Relaxed structures: P63/mmc VP(10-10) on P63/mmc Ru(10-10)

4 cells of VP(10-10) on 7 of Ru(10-10), with [1-213] along [2-423]; the film is strained by +4.8% and −1.1% in the plane and −0.7% along its normal. The learned potential PET-MAD placed the film on the substrate, for up to three pairs of terminations. DFT then relaxed up to 6 Å on each side of the interface, with the rest of the substrate held and the rest of the film rigid, and the same atoms of each slab alone.

The interface (40 P, 70 Ru and 40 V atoms), relaxed in r2SCAN+rVV10:
150
Lattice="-5.3983 4.2669 0 -8.0975 -8.5338 0 0 0 38.4" pbc="T T F"
Ru -10.796 -5.338 7.36
Ru -8.097 -5.338 7.36
Ru -5.397 -5.338 7.36
Ru -8.097 -1.071 7.36
Ru -5.397 -1.071 7.36
Ru -2.698 -1.071 7.36
Ru -5.397 3.196 7.36
Ru -12.144 -3.204 8.021
Ru -9.445 -3.204 8.021
Ru -6.746 -3.204 8.021
Ru -4.047 -3.204 8.021
Ru -6.746 1.063 8.021
Ru -4.047 1.063 8.021
Ru -1.348 1.063 8.021
Ru -9.448 -5.335 9.545
Ru -6.749 -5.335 9.545
Ru -9.448 -1.068 9.545
Ru -6.749 -1.068 9.545
Ru -4.05 -1.068 9.545
Ru -1.35 -1.068 9.545
Ru -4.05 3.199 9.545
Ru -8.098 -7.469 10.315
Ru -10.797 -3.202 10.315
Ru -8.098 -3.202 10.315
Ru -5.399 -3.202 10.315
Ru -8.098 1.065 10.315
Ru -5.399 1.065 10.315
Ru -2.699 1.065 10.315
Ru -10.797 -5.334 11.899
Ru -8.098 -5.334 11.899
Ru -5.399 -5.334 11.899
Ru -8.098 -1.067 11.899
Ru -5.399 -1.067 11.899
Ru -2.7 -1.067 11.899
Ru -5.399 3.2 11.899
Ru -12.141 -3.207 12.673
Ru -9.447 -3.198 12.685
Ru -6.746 -3.198 12.651
Ru -4.049 -3.201 12.688
Ru -6.751 1.064 12.651
Ru -4.05 1.063 12.685
Ru -1.356 1.072 12.673
Ru -6.751 -5.337 14.204
Ru -6.748 -1.067 14.221
Ru -1.347 -1.065 14.204
Ru -9.445 -5.32 14.25
Ru -9.439 -1.064 14.259
Ru -4.057 -1.071 14.259
Ru -4.051 3.185 14.25
Ru -8.098 -7.468 14.986
Ru -10.825 -3.217 15.005
Ru -8.082 -3.206 14.959
Ru -5.454 -3.209 14.998
Ru -8.042 1.075 14.998
Ru -5.414 1.071 14.959
Ru -2.671 1.082 15.005
Ru -5.449 -5.372 16.523
Ru -2.649 -1.03 16.523
Ru -10.797 -5.334 16.61
Ru -8.079 -5.325 16.566
Ru -8.025 -1.102 16.588
Ru -5.471 -1.033 16.588
Ru -5.417 3.19 16.566
Ru -4.049 -3.201 17.107
Ru -9.346 -3.23 17.239
Ru -4.151 1.096 17.239
Ru -9.397 -7.441 17.296
Ru -12.197 -3.228 17.296
Ru -6.74 -3.277 17.417
Ru -6.756 1.142 17.417
P -3.787 -1.539 18.548
P -9.707 -0.597 18.547
P -10.706 -3.676 18.981
P -2.789 1.541 18.98
V -9.228 -5.399 19.197
V -4.268 3.264 19.196
V -6.217 -5.874 19.319
V -1.879 -0.528 19.319
V -5.57 -2.901 19.476
V -8.557 -2.376 19.462
V -4.937 0.241 19.462
V -7.925 0.766 19.476
P -8.097 -7.468 20.034
P -7.416 -4.198 20.278
P -6.747 -1.067 20.3
P -6.078 2.062 20.278
P -10.796 -5.334 21.197
P -10.147 -2.1 21.217
P -3.348 -0.035 21.217
P -4.048 -3.201 21.262
V -9.59 -7.201 22.011
V -12.002 -3.468 22.011
V -5.919 -4.534 22.071
V -8.97 -3.997 22.05
V -2.177 -1.868 22.071
V -5.232 -1.33 22.106
V -8.262 -0.805 22.106
V -4.525 1.862 22.051
P -7.77 -5.871 22.924
P -5.723 3.736 22.924
P -7.095 -2.673 22.961
P -6.399 0.539 22.961
P -10.459 -3.735 23.876
P -3.711 -1.601 23.876
P -9.784 -0.535 23.876
P -3.036 1.599 23.876
V -6.241 -6.133 24.755
V -9.277 -5.601 24.755
V -12.314 -5.067 24.755
V -5.566 -2.933 24.755
V -8.602 -2.4 24.755
V -1.854 -0.267 24.755
V -4.891 0.267 24.755
V -7.927 0.8 24.755
P -8.097 -7.467 25.634
P -7.423 -4.267 25.634
P -6.748 -1.067 25.634
P -6.073 2.133 25.634
P -10.796 -5.335 26.562
P -4.048 -3.202 26.562
P -10.121 -2.135 26.562
P -3.373 -0.002 26.562
V -9.641 -7.199 27.436
V -5.878 -4.539 27.439
V -8.966 -3.998 27.436
V -11.951 -3.472 27.439
V -2.218 -1.865 27.436
V -5.204 -1.339 27.439
V -8.291 -0.798 27.436
V -4.529 1.861 27.439
P -7.759 -5.869 28.238
P -7.084 -2.669 28.238
P -6.409 0.531 28.238
P -5.734 3.732 28.238
P -10.458 -3.736 29.369
P -3.71 -1.602 29.369
P -9.783 -0.535 29.369
P -3.035 1.598 29.369
V -6.346 -6.113 30.011
V -9.172 -5.627 30.008
V -12.419 -5.046 30.011
V -5.671 -2.913 30.011
V -8.498 -2.427 30.008
V -1.75 -0.293 30.008
V -4.996 0.287 30.011
V -7.823 0.774 30.008
P -8.098 -7.469 31.042
P -7.423 -4.269 31.042
P -6.748 -1.069 31.042
P -6.073 2.131 31.042

The strained slab of P63/mmc VP(10-10) alone (40 P and 40 V atoms), relaxed in r2SCAN+rVV10:
80
Lattice="-5.3983 4.2669 0 -8.0975 -8.5338 0 0 0 25.6" pbc="T T F"
P -10.456 -3.734 6.554
P -3.708 -1.601 6.554
P -9.781 -0.534 6.554
P -3.033 1.6 6.554
V -6.159 -6.151 7.52
V -9.355 -5.584 7.52
V -12.232 -5.085 7.52
V -5.484 -2.951 7.52
V -8.68 -2.384 7.52
V -1.932 -0.25 7.52
V -4.81 0.249 7.52
V -8.005 0.816 7.52
P -8.094 -7.468 8.233
P -7.42 -4.267 8.233
P -6.745 -1.067 8.233
P -6.07 2.133 8.233
P -10.793 -5.334 9.276
P -4.045 -3.201 9.276
P -10.119 -2.134 9.276
P -3.371 0 9.276
V -9.594 -7.204 10.117
V -5.92 -4.531 10.117
V -8.919 -4.004 10.117
V -11.993 -3.464 10.117
V -2.171 -1.87 10.117
V -5.245 -1.331 10.117
V -8.244 -0.803 10.117
V -4.57 1.87 10.117
P -7.757 -5.867 10.985
P -7.082 -2.667 10.985
P -6.407 0.533 10.985
P -5.732 3.733 10.985
P -10.456 -3.734 11.922
P -3.708 -1.601 11.922
P -9.782 -0.534 11.922
P -3.034 1.6 11.922
V -6.239 -6.133 12.8
V -9.275 -5.6 12.8
V -12.312 -5.066 12.8
V -5.564 -2.933 12.8
V -8.6 -2.4 12.8
V -1.852 -0.266 12.8
V -4.889 0.267 12.8
V -7.925 0.8 12.8
P -8.095 -7.467 13.679
P -7.42 -4.266 13.679
P -6.745 -1.066 13.679
P -6.071 2.134 13.679
P -10.793 -5.335 14.607
P -4.045 -3.201 14.607
P -10.119 -2.135 14.607
P -3.371 -0.001 14.607
V -9.638 -7.198 15.482
V -5.876 -4.538 15.484
V -8.963 -3.998 15.482
V -11.949 -3.472 15.484
V -2.216 -1.864 15.482
V -5.201 -1.338 15.484
V -8.289 -0.798 15.482
V -4.526 1.862 15.484
P -7.756 -5.868 16.284
P -7.081 -2.668 16.284
P -6.407 0.532 16.284
P -5.732 3.732 16.284
P -10.456 -3.735 17.414
P -3.708 -1.601 17.414
P -9.781 -0.535 17.414
P -3.033 1.599 17.414
V -6.343 -6.113 18.056
V -9.17 -5.626 18.053
V -12.417 -5.046 18.056
V -5.669 -2.912 18.056
V -8.495 -2.426 18.053
V -1.747 -0.293 18.053
V -4.994 0.288 18.056
V -7.82 0.774 18.053
P -8.095 -7.469 19.087
P -7.42 -4.269 19.087
P -6.745 -1.068 19.087
P -6.071 2.132 19.087
